Relaxed surfaces of NiCu3 (Pm-3m)

Miller indices refer to the conventional cell with roughly a = 3.6 Å. A slab's termination, or an adsorbate's site, needn't be the most stable one. Unless it was free, the lattice is the bulk crystal's, which may come from another functional.

A (111) slab (15 Cu and 5 Ni atoms), relaxed in RPBE:
20
Lattice="5.1419 0 0 2.571 4.453 0 0 0 22.5367" pbc="T T F"
Ni 0 0 7.138
Cu 3.859 2.228 7.077
Cu 6.425 2.228 7.077
Cu 5.142 4.451 7.077
Cu 1.288 0.744 9.177
Cu 3.854 0.744 9.177
Cu 2.571 2.965 9.177
Ni 5.142 2.969 9.162
Ni 2.571 1.484 11.268
Cu 5.142 1.484 11.268
Cu 3.856 3.711 11.268
Cu 6.427 3.711 11.268
Ni 0 0 13.375
Cu 2.571 0.003 13.36
Cu 1.288 2.225 13.36
Cu 3.854 2.225 13.36
Ni 5.142 2.969 15.399
Cu 1.283 0.741 15.46
Cu 3.859 0.741 15.46
Cu 2.571 2.971 15.46

A (111) slab with H added as an adsorbate (45 Cu, 1 H and 15 Ni atoms), relaxed in RPBE with the first 36 atoms held:
61
Lattice="7.7129 4.453 0 0 8.9061 0 0 0 22.5367" pbc="T T F"
Cu 1.283 2.228 5.827
Cu 3.859 2.228 5.827
Cu 0 4.451 5.827
Cu 5.142 4.451 5.827
Cu 1.288 6.681 5.827
Cu 3.854 6.681 5.827
Cu 6.43 6.681 5.827
Cu 2.571 8.904 5.827
Cu 6.425 11.134 5.827
Ni 0 0 5.888
Ni 2.571 4.453 5.888
Ni 5.142 8.906 5.888
Cu 1.288 0.744 7.927
Ni 0 2.969 7.912
Cu 2.571 2.965 7.927
Ni 5.142 2.969 7.912
Cu 1.283 5.197 7.927
Cu 3.859 5.197 7.927
Cu 6.425 5.197 7.927
Cu 0 7.419 7.927
Ni 2.571 7.422 7.912
Cu 5.142 7.419 7.927
Cu 3.854 9.65 7.927
Cu 6.43 9.65 7.927
Cu 0 1.484 10.018
Ni 2.571 1.484 10.018
Cu 1.285 3.711 10.018
Cu 3.856 3.711 10.018
Cu 6.427 3.711 10.018
Ni 0 5.937 10.018
Cu 2.571 5.937 10.018
Ni 5.142 5.937 10.018
Cu 1.285 8.164 10.018
Cu 3.856 8.164 10.018
Cu 6.427 8.164 10.018
Cu 5.142 10.39 10.018
Ni 0.002 0.007 12.127
Cu 1.291 2.22 12.117
Ni 2.571 4.462 12.117
Cu 5.143 4.459 12.103
Cu 1.285 6.685 12.112
Cu 3.857 6.685 12.112
Cu 6.423 6.682 12.105
Cu 2.571 8.91 12.094
Ni 5.14 8.913 12.127
Cu 7.712 8.912 12.103
Cu 3.851 11.126 12.117
Cu 6.432 11.135 12.105
Ni 5.143 2.975 14.137
Ni 7.712 7.428 14.137
Cu 2.571 3.005 14.199
Cu 1.287 5.208 14.193
Cu 3.855 5.208 14.193
Cu 6.431 5.201 14.202
Ni 2.571 7.445 14.189
Cu 5.157 7.426 14.206
Cu 6.424 9.654 14.202
Cu 7.698 11.88 14.206
Cu 1.285 0.751 14.252
Cu 3.857 9.657 14.252
H 2.571 8.791 15.135

A (111) slab with H added as an adsorbate (45 Cu, 1 H and 15 Ni atoms), relaxed in RPBE with the first 36 atoms held:
61
Lattice="7.7129 4.453 0 0 8.9061 0 0 0 22.5367" pbc="T T F"
Cu 1.283 2.228 5.827
Cu 3.859 2.228 5.827
Cu 0 4.451 5.827
Cu 5.142 4.451 5.827
Cu 1.288 6.681 5.827
Cu 3.854 6.681 5.827
Cu 6.43 6.681 5.827
Cu 2.571 8.904 5.827
Cu 6.425 11.134 5.827
Ni 0 0 5.888
Ni 2.571 4.453 5.888
Ni 5.142 8.906 5.888
Cu 1.288 0.744 7.927
Ni 0 2.969 7.912
Cu 2.571 2.965 7.927
Ni 5.142 2.969 7.912
Cu 1.283 5.197 7.927
Cu 3.859 5.197 7.927
Cu 6.425 5.197 7.927
Cu 0 7.419 7.927
Ni 2.571 7.422 7.912
Cu 5.142 7.419 7.927
Cu 3.854 9.65 7.927
Cu 6.43 9.65 7.927
Cu 0 1.484 10.018
Ni 2.571 1.484 10.018
Cu 1.285 3.711 10.018
Cu 3.856 3.711 10.018
Cu 6.427 3.711 10.018
Ni 0 5.937 10.018
Cu 2.571 5.937 10.018
Ni 5.142 5.937 10.018
Cu 1.285 8.164 10.018
Cu 3.856 8.164 10.018
Cu 6.427 8.164 10.018
Cu 5.142 10.39 10.018
Cu 1.287 2.223 12.106
Cu 3.853 2.225 12.106
Ni 2.568 4.45 12.118
Cu 0 4.451 12.116
Cu 5.152 4.463 12.122
Cu 1.284 6.678 12.103
Cu 3.86 6.678 12.106
Cu 6.426 6.676 12.106
Ni 0 8.898 12.112
Cu 2.561 8.916 12.122
Ni 5.145 8.903 12.118
Cu 6.429 11.131 12.103
Ni 2.562 7.422 14.142
Ni 5.15 11.875 14.142
Ni 0 2.96 14.187
Cu 2.583 2.977 14.201
Cu 1.289 5.19 14.195
Cu 3.853 5.195 14.204
Cu 0 7.403 14.194
Cu 5.129 7.43 14.201
Cu 3.86 9.648 14.204
Cu 6.424 9.643 14.195
Cu 6.427 5.187 14.258
Cu 1.286 9.64 14.258
H 0 1.639 15.127

A (111) slab with H added as an adsorbate (45 Cu, 1 H and 15 Ni atoms), relaxed in RPBE with the first 36 atoms held:
61
Lattice="7.7129 4.453 0 0 8.9061 0 0 0 22.5367" pbc="T T F"
Cu 1.283 2.228 5.827
Cu 3.859 2.228 5.827
Cu 0 4.451 5.827
Cu 5.142 4.451 5.827
Cu 1.288 6.681 5.827
Cu 3.854 6.681 5.827
Cu 6.43 6.681 5.827
Cu 2.571 8.904 5.827
Cu 6.425 11.134 5.827
Ni 0 0 5.888
Ni 2.571 4.453 5.888
Ni 5.142 8.906 5.888
Cu 1.288 0.744 7.927
Ni 0 2.969 7.912
Cu 2.571 2.965 7.927
Ni 5.142 2.969 7.912
Cu 1.283 5.197 7.927
Cu 3.859 5.197 7.927
Cu 6.425 5.197 7.927
Cu 0 7.419 7.927
Ni 2.571 7.422 7.912
Cu 5.142 7.419 7.927
Cu 3.854 9.65 7.927
Cu 6.43 9.65 7.927
Cu 0 1.484 10.018
Ni 2.571 1.484 10.018
Cu 1.285 3.711 10.018
Cu 3.856 3.711 10.018
Cu 6.427 3.711 10.018
Ni 0 5.937 10.018
Cu 2.571 5.937 10.018
Ni 5.142 5.937 10.018
Cu 1.285 8.164 10.018
Cu 3.856 8.164 10.018
Cu 6.427 8.164 10.018
Cu 5.142 10.39 10.018
Cu 1.288 2.22 12.102
Cu 3.85 2.227 12.102
Cu 0 4.454 12.103
Ni 2.557 4.461 12.143
Cu 5.138 4.458 12.102
Cu 1.285 6.679 12.103
Cu 3.863 6.68 12.102
Cu 6.425 6.673 12.102
Ni 0 8.889 12.143
Cu 2.575 8.911 12.102
Ni 5.156 8.914 12.143
Cu 6.428 11.132 12.103
Ni 0 2.939 14.128
Ni 5.116 2.984 14.128
Ni 2.597 7.437 14.128
Cu 2.564 2.971 14.206
Cu 1.282 5.197 14.244
Cu 3.851 5.201 14.206
Cu 6.426 5.188 14.206
Cu 0 7.418 14.244
Cu 5.149 7.424 14.206
Cu 1.287 9.641 14.206
Cu 3.862 9.654 14.206
Cu 6.431 9.65 14.244
H 0 5.937 15.179

A (111) slab with H added as an adsorbate (45 Cu, 1 H and 15 Ni atoms), relaxed in RPBE with the first 36 atoms held:
61
Lattice="7.7129 4.453 0 0 8.9061 0 0 0 22.5367" pbc="T T F"
Cu 1.283 2.228 5.827
Cu 3.859 2.228 5.827
Cu 0 4.451 5.827
Cu 5.142 4.451 5.827
Cu 1.288 6.681 5.827
Cu 3.854 6.681 5.827
Cu 6.43 6.681 5.827
Cu 2.571 8.904 5.827
Cu 6.425 11.134 5.827
Ni 0 0 5.888
Ni 2.571 4.453 5.888
Ni 5.142 8.906 5.888
Cu 1.288 0.744 7.927
Ni 0 2.969 7.912
Cu 2.571 2.965 7.927
Ni 5.142 2.969 7.912
Cu 1.283 5.197 7.927
Cu 3.859 5.197 7.927
Cu 6.425 5.197 7.927
Cu 0 7.419 7.927
Ni 2.571 7.422 7.912
Cu 5.142 7.419 7.927
Cu 3.854 9.65 7.927
Cu 6.43 9.65 7.927
Cu 0 1.484 10.018
Ni 2.571 1.484 10.018
Cu 1.285 3.711 10.018
Cu 3.856 3.711 10.018
Cu 6.427 3.711 10.018
Ni 0 5.937 10.018
Cu 2.571 5.937 10.018
Ni 5.142 5.937 10.018
Cu 1.285 8.164 10.018
Cu 3.856 8.164 10.018
Cu 6.427 8.164 10.018
Cu 5.142 10.39 10.018
Cu 1.293 2.226 12.114
Cu 3.856 2.226 12.1
Ni 2.576 4.45 12.125
Cu 5.142 4.454 12.1
Ni 7.708 4.45 12.125
Cu 1.278 6.679 12.114
Cu 3.861 6.674 12.114
Cu 6.423 6.674 12.114
Cu 2.574 8.913 12.114
Ni 5.142 8.912 12.125
Cu 7.71 8.913 12.114
Cu 6.428 11.132 12.1
Ni 0 2.969 14.144
Ni 2.571 7.422 14.144
Cu 1.28 0.739 14.208
Cu 2.579 2.97 14.225
Ni 5.142 2.969 14.18
Cu 1.291 5.192 14.208
Cu 3.859 5.188 14.225
Cu 6.425 5.188 14.225
Cu 5.142 7.428 14.208
Cu 3.862 9.654 14.225
Cu 6.422 9.654 14.225
Cu 7.705 11.876 14.225
H 5.142 2.969 15.663

A (111) slab with S added as an adsorbate (45 Cu, 15 Ni and 1 S atoms), relaxed in RPBE with the first 36 atoms held:
61
Lattice="7.7129 4.453 0 0 8.9061 0 0 0 22.5367" pbc="T T F"
Cu 1.283 2.228 5.827
Cu 3.859 2.228 5.827
Cu 0 4.451 5.827
Cu 5.142 4.451 5.827
Cu 1.288 6.681 5.827
Cu 3.854 6.681 5.827
Cu 6.43 6.681 5.827
Cu 2.571 8.904 5.827
Cu 6.425 11.134 5.827
Ni 0 0 5.888
Ni 2.571 4.453 5.888
Ni 5.142 8.906 5.888
Cu 1.288 0.744 7.927
Ni 0 2.969 7.912
Cu 2.571 2.965 7.927
Ni 5.142 2.969 7.912
Cu 1.283 5.197 7.927
Cu 3.859 5.197 7.927
Cu 6.425 5.197 7.927
Cu 0 7.419 7.927
Ni 2.571 7.422 7.912
Cu 5.142 7.419 7.927
Cu 3.854 9.65 7.927
Cu 6.43 9.65 7.927
Cu 0 1.484 10.018
Ni 2.571 1.484 10.018
Cu 1.285 3.711 10.018
Cu 3.856 3.711 10.018
Cu 6.427 3.711 10.018
Ni 0 5.937 10.018
Cu 2.571 5.937 10.018
Ni 5.142 5.937 10.018
Cu 1.285 8.164 10.018
Cu 3.856 8.164 10.018
Cu 6.427 8.164 10.018
Cu 5.142 10.39 10.018
Cu 1.288 2.224 12.095
Cu 3.861 2.229 12.106
Cu 5.153 4.449 12.123
Cu 0.004 4.469 12.102
Ni 2.583 4.455 12.112
Ni 7.711 4.452 12.126
Cu 1.274 6.688 12.124
Cu 3.872 6.675 12.102
Cu 6.429 6.666 12.124
Cu 2.57 8.91 12.095
Ni 5.149 8.915 12.112
Cu 6.429 11.144 12.123
Ni 0.025 2.998 14.123
Ni 2.609 7.429 14.123
Cu 1.324 0.764 14.182
Ni 5.099 2.944 14.214
Cu 2.568 2.976 14.186
Cu 1.322 5.189 14.194
Cu 3.853 5.209 14.203
Cu 5.155 7.457 14.194
Cu 3.861 9.642 14.186
Cu 6.437 9.638 14.203
Cu 6.465 5.279 14.29
Cu 0.092 7.413 14.29
S 6.296 3.635 15.818

A (111) slab with S added as an adsorbate (45 Cu, 15 Ni and 1 S atoms), relaxed in RPBE with the first 36 atoms held:
61
Lattice="7.7129 4.453 0 0 8.9061 0 0 0 22.5367" pbc="T T F"
Cu 1.283 2.228 5.827
Cu 3.859 2.228 5.827
Cu 0 4.451 5.827
Cu 5.142 4.451 5.827
Cu 1.288 6.681 5.827
Cu 3.854 6.681 5.827
Cu 6.43 6.681 5.827
Cu 2.571 8.904 5.827
Cu 6.425 11.134 5.827
Ni 0 0 5.888
Ni 2.571 4.453 5.888
Ni 5.142 8.906 5.888
Cu 1.288 0.744 7.927
Ni 0 2.969 7.912
Cu 2.571 2.965 7.927
Ni 5.142 2.969 7.912
Cu 1.283 5.197 7.927
Cu 3.859 5.197 7.927
Cu 6.425 5.197 7.927
Cu 0 7.419 7.927
Ni 2.571 7.422 7.912
Cu 5.142 7.419 7.927
Cu 3.854 9.65 7.927
Cu 6.43 9.65 7.927
Cu 0 1.484 10.018
Ni 2.571 1.484 10.018
Cu 1.285 3.711 10.018
Cu 3.856 3.711 10.018
Cu 6.427 3.711 10.018
Ni 0 5.937 10.018
Cu 2.571 5.937 10.018
Ni 5.142 5.937 10.018
Cu 1.285 8.164 10.018
Cu 3.856 8.164 10.018
Cu 6.427 8.164 10.018
Cu 5.142 10.39 10.018
Ni 0 0.001 12.116
Cu 1.277 2.228 12.115
Cu 3.842 2.231 12.098
Cu 0 4.449 12.131
Ni 2.566 4.466 12.129
Cu 5.142 4.459 12.095
Cu 1.282 6.665 12.116
Cu 3.871 6.684 12.098
Cu 6.435 6.681 12.115
Cu 2.571 8.912 12.095
Ni 5.147 8.919 12.129
Cu 6.431 11.118 12.116
Ni 5.12 2.985 14.117
Ni 2.593 7.438 14.117
Ni 0 2.905 14.247
Cu 2.587 2.969 14.208
Cu 3.878 5.205 14.188
Cu 6.427 5.177 14.189
Cu 0 7.446 14.191
Cu 5.126 7.422 14.208
Cu 1.286 9.63 14.189
Cu 3.835 9.658 14.188
Cu 1.348 5.232 14.29
Cu 6.365 9.685 14.29
S 0 4.32 15.842
